Relaxed surfaces of Ge2MgFe3O8 (R-3m)

Miller indices refer to the conventional cell with roughly a = 5.9 Å, c = 14.5 Å. A slab's termination, or an adsorbate's site, needn't be the most stable one. Unless it was free, the lattice is the bulk crystal's, which may come from another functional.

A (01-12) slab with OH added as an adsorbate (6 Fe, 4 Ge, 1 H, 2 Mg and 17 O atoms, net moment 1 μB), relaxed in r2SCAN+U with the first 10 atoms held:
30
Lattice="5.8952 0 0 -0.0069 5.9693 0 0 0 22.7215" pbc="T T F"
O 2.631 0.463 5.803
O 3.464 2.996 5.851
Fe 3.016 4.711 6.186
Ge 3.034 1.714 6.896
O 1.509 1.799 7.928
O 4.517 1.592 7.96
Fe 0.035 3.231 7.984
O 1.639 4.732 8.007
O 4.491 4.71 8.032
Mg 0.136 0.183 8.052
Ge 3.045 4.72 9.101
O 3.051 0.241 10.073
O 0.158 0.254 10.08
Fe 1.605 1.793 10.122
Fe 4.527 1.751 10.101
O 0.092 3.279 10.115
O 3.041 3.291 10.162
Ge 0.045 4.764 11.076
O 4.521 4.801 12.076
Fe 3.117 0.242 12.204
O 1.463 4.737 12.154
O 4.592 1.78 12.298
O 1.699 1.763 12.364
Mg 3.178 3.316 12.362
Ge 0.165 1.732 13.332
Fe 0.986 4.664 14.061
O 2.821 4.138 14.213
O 0 3.146 14.336
O 0.241 0.337 14.368
H 3.448 4.104 14.938

A (01-12) slab with O added as an adsorbate (6 Fe, 4 Ge, 2 Mg and 17 O atoms, net moment 2 μB), relaxed in r2SCAN+U with the first 10 atoms held:
29
Lattice="5.8952 0 0 -0.0069 5.9693 0 0 0 22.7215" pbc="T T F"
O 2.631 0.463 5.803
O 3.464 2.996 5.851
Fe 3.016 4.711 6.186
Ge 3.034 1.714 6.896
O 1.509 1.799 7.928
O 4.517 1.592 7.96
Fe 0.035 3.231 7.984
O 1.639 4.732 8.007
O 4.491 4.71 8.032
Mg 0.136 0.183 8.052
Ge 3.051 4.714 9.117
O 0.146 0.268 10.05
Fe 4.493 1.738 10.111
Fe 1.615 1.763 10.113
O 0.086 3.234 10.084
O 3.04 3.259 10.141
O 3.066 0.2 10.168
Ge 0.156 4.746 10.996
O 1.577 4.741 11.98
O 4.641 4.733 12.035
O 4.37 1.709 12.344
Fe 2.94 0.14 12.408
O 1.594 1.726 12.357
Mg 2.959 3.344 12.383
Ge 0.033 1.743 13.32
O 3.186 4.976 13.927
Fe 5.046 4.784 14.028
O 0.105 0.349 14.318
O 0.01 3.179 14.257

A (01-12) slab with O added as an adsorbate (6 Fe, 4 Ge, 2 Mg and 17 O atoms), relaxed in r2SCAN+U with the first 10 atoms held:
29
Lattice="5.8952 0 0 -0.0069 5.9693 0 0 0 22.7215" pbc="T T F"
O 2.631 0.463 5.803
O 3.464 2.996 5.851
Fe 3.016 4.711 6.186
Ge 3.034 1.714 6.896
O 1.509 1.799 7.928
O 4.517 1.592 7.96
Fe 0.035 3.231 7.984
O 1.639 4.732 8.007
O 4.491 4.71 8.032
Mg 0.136 0.183 8.052
Ge 3.048 4.738 9.098
O 0.133 0.219 10.093
O 3.051 0.221 10.126
Fe 1.578 1.737 10.111
Fe 4.517 1.738 10.089
O 0.121 3.269 10.128
O 3.03 3.275 10.105
Ge 0.162 4.745 11.128
Mg 2.992 3.349 12.128
O 4.59 4.739 12.142
O 4.487 1.925 12.224
O 1.561 4.757 12.187
Fe 3.074 0.283 12.397
O 1.566 1.74 12.363
Ge 0.03 1.909 13.274
Fe 5.206 4.672 14.158
O 3.91 0.2 14.334
O 0.317 3.162 14.402
O 5.345 0.669 14.493

A (01-12) slab with O2H added as an adsorbate (6 Fe, 4 Ge, 1 H, 2 Mg and 18 O atoms, net moment 1 μB), relaxed in r2SCAN+U with the first 10 atoms held:
31
Lattice="5.8952 0 0 -0.0069 5.9693 0 0 0 22.7215" pbc="T T F"
O 2.631 0.463 5.803
O 3.464 2.996 5.851
Fe 3.016 4.711 6.186
Ge 3.034 1.714 6.896
O 1.509 1.799 7.928
O 4.517 1.592 7.96
Fe 0.035 3.231 7.984
O 1.639 4.732 8.007
O 4.491 4.71 8.032
Mg 0.136 0.183 8.052
Ge 3.049 4.732 9.103
O 0.105 0.223 10.08
O 3.048 0.227 10.116
Fe 4.499 1.736 10.094
Fe 1.597 1.765 10.111
O 0.076 3.255 10.123
O 3.061 3.305 10.155
Ge 0.089 4.744 11.087
O 1.543 4.746 12.094
O 1.618 1.782 12.249
Fe 3.075 0.189 12.342
O 4.473 1.784 12.288
Mg 3.076 3.318 12.268
O 4.668 4.74 12.286
Ge 0.114 1.804 13.218
Fe 0.454 4.8 13.949
O 0.048 0.493 14.327
O 2.976 3.821 14.346
O 0.264 3.092 14.353
O 2.286 5.07 14.588
H 2.536 3.225 14.972

A (01-12) slab with O2H added as an adsorbate (6 Fe, 4 Ge, 1 H, 2 Mg and 18 O atoms, net moment 1 μB), relaxed in r2SCAN+U with the first 10 atoms held:
31
Lattice="5.8952 0 0 -0.0069 5.9693 0 0 0 22.7215" pbc="T T F"
O 2.631 0.463 5.803
O 3.464 2.996 5.851
Fe 3.016 4.711 6.186
Ge 3.034 1.714 6.896
O 1.509 1.799 7.928
O 4.517 1.592 7.96
Fe 0.035 3.231 7.984
O 1.639 4.732 8.007
O 4.491 4.71 8.032
Mg 0.136 0.183 8.052
Ge 3.047 4.732 9.103
O 0.155 0.229 10.085
O 3.04 0.232 10.104
Fe 4.503 1.746 10.104
Fe 1.6 1.773 10.104
O 0.105 3.265 10.112
O 3.023 3.312 10.167
Ge 0.118 4.742 11.087
O 4.554 4.77 12.085
O 4.494 1.835 12.243
Fe 3.025 0.203 12.302
O 1.629 1.755 12.297
Mg 3.042 3.335 12.303
O 1.422 4.717 12.303
Ge 0.093 1.742 13.231
Fe 5.663 4.676 13.942
O 5.817 0.428 14.327
O 0.173 3.022 14.374
O 3.138 5.649 14.424
O 3.828 4.391 14.589
H 3.649 0.266 15.015

A (01-12) slab with O2H added as an adsorbate (6 Fe, 4 Ge, 1 H, 2 Mg and 18 O atoms, net moment 1 μB), relaxed in r2SCAN+U with the first 10 atoms held:
31
Lattice="5.8952 0 0 -0.0069 5.9693 0 0 0 22.7215" pbc="T T F"
O 2.631 0.463 5.803
O 3.464 2.996 5.851
Fe 3.016 4.711 6.186
Ge 3.034 1.714 6.896
O 1.509 1.799 7.928
O 4.517 1.592 7.96
Fe 0.035 3.231 7.984
O 1.639 4.732 8.007
O 4.491 4.71 8.032
Mg 0.136 0.183 8.052
Ge 3.044 4.736 9.1
O 0.172 0.232 10.093
O 3.039 0.246 10.081
Fe 4.519 1.741 10.099
Fe 1.593 1.766 10.117
O 0.12 3.266 10.117
O 3.013 3.29 10.137
Ge 0.07 4.743 11.096
O 4.49 4.786 11.988
O 4.509 1.878 12.248
Mg 3.102 3.358 12.223
Fe 3.078 0.263 12.286
O 1.447 4.712 12.262
O 1.633 1.763 12.405
Ge 0.055 1.796 13.317
O 3.379 4.969 14.12
O 5.648 0.345 14.249
Fe 0.826 4.809 14.174
O 0.084 3.148 14.386
H 4.194 5.458 14.424
O 2.377 5.263 15.136

A (01-12) slab with O2H added as an adsorbate (6 Fe, 4 Ge, 1 H, 2 Mg and 18 O atoms, net moment 1 μB), relaxed in r2SCAN+U with the first 10 atoms held:
31
Lattice="5.8952 0 0 -0.0069 5.9693 0 0 0 22.7215" pbc="T T F"
O 2.631 0.463 5.803
O 3.464 2.996 5.851
Fe 3.016 4.711 6.186
Ge 3.034 1.714 6.896
O 1.509 1.799 7.928
O 4.517 1.592 7.96
Fe 0.035 3.231 7.984
O 1.639 4.732 8.007
O 4.491 4.71 8.032
Mg 0.136 0.183 8.052
Ge 3.046 4.731 9.102
O 0.137 0.224 10.075
O 3.034 0.227 10.122
Fe 4.514 1.724 10.096
Fe 1.595 1.756 10.128
O 0.102 3.246 10.113
O 3.044 3.283 10.131
Ge 0.057 4.737 11.072
O 4.558 4.733 12.09
Mg 3.113 3.308 12.206
O 1.49 4.743 12.153
O 1.627 1.823 12.332
O 4.52 1.788 12.306
Fe 3.148 0.224 12.369
Ge 0.123 1.852 13.304
Fe 0.931 4.871 14.05
O 0.082 0.47 14.349
O 0.013 3.281 14.316
O 3.242 3.757 14.267
O 2.819 5.163 14.381
H 4.215 3.772 14.472

A (01-12) slab with O2H added as an adsorbate (6 Fe, 4 Ge, 1 H, 2 Mg and 18 O atoms, net moment 1 μB), relaxed in r2SCAN+U with the first 10 atoms held:
31
Lattice="5.8952 0 0 -0.0069 5.9693 0 0 0 22.7215" pbc="T T F"
O 2.631 0.463 5.803
O 3.464 2.996 5.851
Fe 3.016 4.711 6.186
Ge 3.034 1.714 6.896
O 1.509 1.799 7.928
O 4.517 1.592 7.96
Fe 0.035 3.231 7.984
O 1.639 4.732 8.007
O 4.491 4.71 8.032
Mg 0.136 0.183 8.052
Ge 3.052 4.725 9.1
O 0.096 0.224 10.085
O 3.038 0.254 10.069
Fe 4.5 1.747 10.109
Fe 1.581 1.771 10.115
O 0.081 3.251 10.119
O 3.064 3.301 10.161
Ge 0.162 4.739 11.084
O 1.585 4.764 12.072
Fe 2.993 0.256 12.238
O 4.64 4.723 12.176
O 1.535 1.833 12.298
Mg 2.97 3.334 12.312
O 4.435 1.769 12.367
Ge 0.074 1.728 13.32
Fe 5.128 4.662 14.088
O 0.175 0.28 14.302
O 2.817 5.709 14.324
O 0.089 3.093 14.392
O 3.254 4.303 14.398
H 1.836 5.688 14.488

A (01-12) slab with OH added as an adsorbate (6 Fe, 4 Ge, 1 H, 2 Mg and 17 O atoms, net moment 1 μB), relaxed in r2SCAN+U with the first 10 atoms held:
30
Lattice="5.8952 0 0 -0.0069 5.9693 0 0 0 22.7215" pbc="T T F"
O 2.631 0.463 5.803
O 3.464 2.996 5.851
Fe 3.016 4.711 6.186
Ge 3.034 1.714 6.896
O 1.509 1.799 7.928
O 4.517 1.592 7.96
Fe 0.035 3.231 7.984
O 1.639 4.732 8.007
O 4.491 4.71 8.032
Mg 0.136 0.183 8.052
Ge 3.048 4.725 9.101
O 0.147 0.223 10.088
O 3.049 0.217 10.134
Fe 1.582 1.747 10.113
Fe 4.534 1.737 10.081
O 3.03 3.249 10.085
O 0.096 3.261 10.128
Ge 0.09 4.741 11.118
O 4.484 4.75 12.013
Mg 3.072 3.306 12.137
O 1.568 4.734 12.105
Fe 3.132 0.228 12.325
O 1.659 1.726 12.294
O 4.47 1.774 12.267
Ge 0.112 1.767 13.334
O 2.927 5.561 14.131
Fe 1.009 4.837 14.209
O 5.769 0.363 14.278
O 0.205 3.155 14.312
H 3.748 5.656 14.639

A (01-12) slab with O added as an adsorbate (6 Fe, 4 Ge, 2 Mg and 17 O atoms, net moment 2 μB), relaxed in r2SCAN+U with the first 10 atoms held:
29
Lattice="5.8952 0 0 -0.0069 5.9693 0 0 0 22.7215" pbc="T T F"
O 2.631 0.463 5.803
O 3.464 2.996 5.851
Fe 3.016 4.711 6.186
Ge 3.034 1.714 6.896
O 1.509 1.799 7.928
O 4.517 1.592 7.96
Fe 0.035 3.231 7.984
O 1.639 4.732 8.007
O 4.491 4.71 8.032
Mg 0.136 0.183 8.052
Ge 3.05 4.714 9.105
O 0.145 0.205 10.083
Fe 4.551 1.718 10.11
Fe 1.584 1.751 10.092
O 0.066 3.249 10.085
O 3.044 3.231 10.071
O 3.071 0.2 10.178
Ge 0.045 4.713 11.096
O 1.517 4.594 12.048
Mg 3.119 3.264 12.135
O 4.471 4.74 12.051
O 1.729 1.694 12.233
Fe 3.091 0.171 12.265
O 4.612 1.849 12.281
Ge 0.219 1.816 13.281
O 2.731 5.727 13.964
Fe 1.104 4.915 14.058
O 0.111 0.418 14.297
O 0.464 3.227 14.263

A (01-12) slab with O added as an adsorbate (6 Fe, 4 Ge, 2 Mg and 17 O atoms), relaxed in r2SCAN+U with the first 10 atoms held:
29
Lattice="5.8952 0 0 -0.0069 5.9693 0 0 0 22.7215" pbc="T T F"
O 2.631 0.463 5.803
O 3.464 2.996 5.851
Fe 3.016 4.711 6.186
Ge 3.034 1.714 6.896
O 1.509 1.799 7.928
O 4.517 1.592 7.96
Fe 0.035 3.231 7.984
O 1.639 4.732 8.007
O 4.491 4.71 8.032
Mg 0.136 0.183 8.052
Ge 3.049 4.732 9.104
O 0.139 0.217 10.086
O 3.058 0.215 10.147
Fe 1.598 1.74 10.103
Fe 4.527 1.714 10.091
O 0.075 3.242 10.124
O 3.046 3.254 10.088
Ge 0.076 4.731 11.103
Mg 3.101 3.317 12.127
O 1.547 4.691 12.084
O 4.503 4.768 12.063
O 1.704 1.749 12.273
O 4.527 1.8 12.331
Fe 3.158 0.23 12.45
Ge 0.191 1.81 13.301
Fe 1.045 4.887 14.138
O 2.691 5.609 14.13
O 0.067 0.418 14.308
O 0.338 3.225 14.274

A (01-12) slab with O2H added as an adsorbate (6 Fe, 4 Ge, 1 H, 2 Mg and 18 O atoms, net moment 1 μB), relaxed in r2SCAN+U with the first 10 atoms held:
31
Lattice="5.8952 0 0 -0.0069 5.9693 0 0 0 22.7215" pbc="T T F"
O 2.631 0.463 5.803
O 3.464 2.996 5.851
Fe 3.016 4.711 6.186
Ge 3.034 1.714 6.896
O 1.509 1.799 7.928
O 4.517 1.592 7.96
Fe 0.035 3.231 7.984
O 1.639 4.732 8.007
O 4.491 4.71 8.032
Mg 0.136 0.183 8.052
Ge 3.045 4.737 9.1
O 0.154 0.226 10.088
O 3.054 0.245 10.093
Fe 4.52 1.733 10.106
Fe 1.6 1.759 10.121
O 0.097 3.252 10.113
O 3.028 3.291 10.139
Ge 0.04 4.735 11.081
O 4.51 4.776 12.068
Mg 3.118 3.337 12.216
O 1.445 4.698 12.183
Fe 3.108 0.236 12.35
O 4.553 1.862 12.301
O 1.674 1.775 12.385
Ge 0.125 1.817 13.331
Fe 0.921 4.816 14.095
O 2.83 5.096 14.182
O 5.856 0.391 14.327
O 0.17 3.184 14.393
H 4.264 5.82 15.166
O 3.431 5.391 15.463

A (01-12) slab with O2H added as an adsorbate (6 Fe, 4 Ge, 1 H, 2 Mg and 18 O atoms, net moment 1 μB), relaxed in r2SCAN+U with the first 10 atoms held:
31
Lattice="5.8952 0 0 -0.0069 5.9693 0 0 0 22.7215" pbc="T T F"
O 2.631 0.463 5.803
O 3.464 2.996 5.851
Fe 3.016 4.711 6.186
Ge 3.034 1.714 6.896
O 1.509 1.799 7.928
O 4.517 1.592 7.96
Fe 0.035 3.231 7.984
O 1.639 4.732 8.007
O 4.491 4.71 8.032
Mg 0.136 0.183 8.052
Ge 3.047 4.726 9.102
O 0.151 0.222 10.091
O 3.04 0.22 10.127
Fe 4.534 1.734 10.07
Fe 1.583 1.753 10.108
O 3.035 3.25 10.082
O 0.102 3.269 10.134
Ge 0.098 4.746 11.131
O 4.48 4.771 12.017
Mg 3.092 3.304 12.136
O 1.579 4.731 12.119
O 4.479 1.761 12.219
Fe 3.124 0.239 12.328
O 1.662 1.741 12.3
Ge 0.105 1.8 13.299
O 2.841 5.557 14.145
O 0.032 3.22 14.219
O 5.797 0.442 14.315
Fe 0.948 4.833 14.251
H 4.302 0.511 14.939
O 3.307 0.623 15.036

A (01-12) slab with O2H added as an adsorbate (6 Fe, 4 Ge, 1 H, 2 Mg and 18 O atoms, net moment 1 μB), relaxed in r2SCAN+U with the first 10 atoms held:
31
Lattice="5.8952 0 0 -0.0069 5.9693 0 0 0 22.7215" pbc="T T F"
O 2.631 0.463 5.803
O 3.464 2.996 5.851
Fe 3.016 4.711 6.186
Ge 3.034 1.714 6.896
O 1.509 1.799 7.928
O 4.517 1.592 7.96
Fe 0.035 3.231 7.984
O 1.639 4.732 8.007
O 4.491 4.71 8.032
Mg 0.136 0.183 8.052
Ge 3.048 4.736 9.108
O 0.157 0.236 10.076
O 3.053 0.219 10.13
Fe 4.492 1.733 10.114
Fe 1.634 1.765 10.099
O 0.101 3.247 10.103
O 3.029 3.322 10.183
Ge 0.089 4.737 11.047
O 4.591 4.76 12.121
O 1.701 1.759 12.281
O 4.514 1.825 12.258
O 1.356 4.706 12.301
Fe 3.033 0.172 12.449
Mg 3.054 3.365 12.359
Ge 0.145 1.768 13.175
Fe 5.874 4.719 13.881
O 3.009 4.788 14.087
O 0.106 0.46 14.289
O 0.194 3.045 14.323
O 4.155 4.736 14.986
H 4.159 5.633 15.358

A (01-12) slab with O2H added as an adsorbate (6 Fe, 4 Ge, 1 H, 2 Mg and 18 O atoms, net moment 1 μB), relaxed in r2SCAN+U with the first 10 atoms held:
31
Lattice="5.8952 0 0 -0.0069 5.9693 0 0 0 22.7215" pbc="T T F"
O 2.631 0.463 5.803
O 3.464 2.996 5.851
Fe 3.016 4.711 6.186
Ge 3.034 1.714 6.896
O 1.509 1.799 7.928
O 4.517 1.592 7.96
Fe 0.035 3.231 7.984
O 1.639 4.732 8.007
O 4.491 4.71 8.032
Mg 0.136 0.183 8.052
Ge 3.047 4.72 9.105
O 0.157 0.244 10.07
O 3.041 0.219 10.129
Fe 4.528 1.738 10.08
Fe 1.588 1.759 10.119
O 0.097 3.266 10.125
O 3.03 3.25 10.101
Ge 0.098 4.76 11.092
O 4.486 4.784 11.962
O 1.555 4.753 12.103
Mg 3.08 3.295 12.192
Fe 3.118 0.199 12.308
O 1.648 1.748 12.328
O 4.468 1.716 12.264
Ge 0.091 1.801 13.329
O 5.782 3.3 14.165
O 3.293 3.944 14.169
Fe 0.967 4.859 14.199
O 3.001 5.376 14.173
H 4.304 3.842 14.301
O 0.101 0.522 14.437

A (01-12) slab with O2H added as an adsorbate (6 Fe, 4 Ge, 1 H, 2 Mg and 18 O atoms, net moment 1 μB), relaxed in r2SCAN+U with the first 10 atoms held:
31
Lattice="5.8952 0 0 -0.0069 5.9693 0 0 0 22.7215" pbc="T T F"
O 2.631 0.463 5.803
O 3.464 2.996 5.851
Fe 3.016 4.711 6.186
Ge 3.034 1.714 6.896
O 1.509 1.799 7.928
O 4.517 1.592 7.96
Fe 0.035 3.231 7.984
O 1.639 4.732 8.007
O 4.491 4.71 8.032
Mg 0.136 0.183 8.052
Ge 3.051 4.732 9.109
O 0.134 0.245 10.052
O 3.066 0.215 10.142
Fe 1.63 1.761 10.12
O 0.076 3.228 10.079
Fe 4.495 1.729 10.159
O 3.043 3.318 10.195
Ge 0.091 4.733 10.988
O 1.382 4.707 12.168
O 4.657 4.759 12.161
O 1.678 1.768 12.311
O 4.55 1.838 12.393
Mg 3.033 3.362 12.374
Fe 3.008 0.208 12.459
Ge 0.187 1.783 13.346
Fe 0.001 4.741 13.791
O 2.886 4.768 13.972
O 0.259 0.443 14.428
O 0.372 3.101 14.438
O 4.014 4.666 14.895
H 3.917 5.47 15.427

A (01-12) slab (6 Fe, 4 Ge, 2 Mg and 16 O atoms), relaxed in r2SCAN+U with the first 10 atoms held:
28
Lattice="5.8952 0 0 -0.0069 5.9693 0 0 0 22.7215" pbc="T T F"
O 2.631 0.463 5.803
O 3.464 2.996 5.851
Fe 3.016 4.711 6.186
Ge 3.034 1.714 6.896
O 1.509 1.799 7.928
O 4.517 1.592 7.96
Fe 0.035 3.231 7.984
O 1.639 4.732 8.007
O 4.491 4.71 8.032
Mg 0.136 0.183 8.052
Ge 3.049 4.729 9.092
O 0.134 0.221 10.097
O 3.059 0.224 10.097
Fe 1.584 1.756 10.109
Fe 4.533 1.754 10.108
O 0.11 3.285 10.125
O 3.036 3.287 10.122
Ge 0.115 4.749 11.131
Fe 3.131 0.274 12.241
Mg 3.03 3.323 12.17
O 1.526 4.747 12.214
O 4.57 4.764 12.19
O 1.651 1.707 12.295
O 4.541 1.913 12.254
Ge 0.126 1.795 13.324
Fe 0.134 4.77 14.035
O 5.581 0.515 14.368
O 0.526 3.048 14.416
